Relaxed structures: P63/mmc Ti2AlN(0001) on P63/mmc Ti2AlC(0001)

1 cell of Ti2AlN(0001) on 1 of Ti2AlC(0001), with [1-210] along [11-20]; the film is strained by +2.6% and +2.6% in the plane and −1.3% along its normal. The learned potential PET-MAD placed the film on the substrate, for up to three pairs of terminations. DFT then relaxed up to 6 Å on each side of the interface, with the rest of the substrate held and the rest of the film rigid, and the same atoms of each slab alone.

The interface (4 Al, 2 C, 2 N and 8 Ti atoms), relaxed in r2SCAN+rVV10:
16
Lattice="3.052 0 0 -1.526 2.6431 0 0 0 38.4" pbc="T T F"
Al 0.006 1.76 6.739
Ti 1.527 0.881 8.971
C -1.525 2.642 10.134
Ti 0.001 1.762 11.281
Al 1.526 0.881 13.53
Ti 0.007 1.788 15.807
C 0.006 0.031 16.941
Ti 1.528 0.917 18.12
Ti 0.004 1.575 20.608
N 1.529 2.46 21.741
Ti 1.525 0.702 22.875
Al 0.005 1.588 25.084
Ti 1.53 0.705 27.27
N 1.529 2.468 28.395
Ti 0.005 1.587 29.543
Al 1.535 0.707 31.749

The strained slab of P63/mmc Ti2AlN(0001) alone (2 Al, 2 N and 4 Ti atoms), relaxed in r2SCAN+rVV10:
8
Lattice="3.052 0 0 -1.526 2.6431 0 0 0 25.6" pbc="T T F"
Ti 0.004 1.679 7.226
N 1.526 2.563 8.323
Ti 1.524 0.802 9.468
Al 0.001 1.681 11.681
Ti 1.526 0.798 13.866
N 1.525 2.561 14.992
Ti 0.001 1.679 16.14
Al 1.53 0.8 18.346

The interface (4 Al, 2 C, 2 N and 8 Ti atoms), relaxed in r2SCAN+rVV10:
16
Lattice="3.052 0 0 -1.526 2.6431 0 0 0 38.4" pbc="T T F"
Ti 0.001 1.76 6.877
C -1.524 2.64 8.028
Ti 1.529 0.878 9.176
Al 0 1.762 11.434
Ti 1.523 0.881 13.699
C 1.524 2.643 14.839
Ti -0.001 1.761 15.985
Al 1.521 0.882 18.235
Ti -0.003 1.762 20.45
N 3.045 0.001 21.572
Ti 1.517 0.884 22.715
Al -0.009 1.766 24.918
Ti 1.516 0.883 27.104
N 3.041 0.002 28.23
Ti -0.009 1.764 29.378
Al 1.52 0.885 31.584

The interface (4 Al, 2 C, 2 N and 8 Ti atoms), relaxed in r2SCAN+rVV10:
16
Lattice="3.052 0 0 -1.526 2.6431 0 0 0 38.4" pbc="T T F"
Al 0.006 1.76 6.879
Ti 1.527 0.881 9.112
C -1.525 2.642 10.275
Ti 0.001 1.762 11.421
Al 1.526 0.881 13.67
Ti 0.005 1.759 15.934
C -1.523 2.641 17.075
Ti 1.527 0.88 18.221
Al 0.006 1.758 20.47
Ti 1.53 0.877 22.685
N -1.518 2.637 23.808
Ti 0.012 1.754 24.948
Al 1.536 0.874 27.149
Ti 0.012 1.755 29.359
N -1.517 2.636 30.465
Ti 1.54 0.874 31.578

The strained slab of P63/mmc Ti2AlN(0001) alone (2 Al, 2 N and 4 Ti atoms), relaxed in r2SCAN+rVV10:
8
Lattice="3.052 0 0 -1.526 2.6431 0 0 0 25.6" pbc="T T F"
Al -0.005 1.763 7.242
Ti 1.526 0.88 9.428
N 1.526 2.642 10.587
Ti -0.001 1.761 11.721
Al 1.527 0.88 13.918
Ti 0.002 1.761 16.129
N 1.526 2.642 17.235
Ti 1.531 0.88 18.347
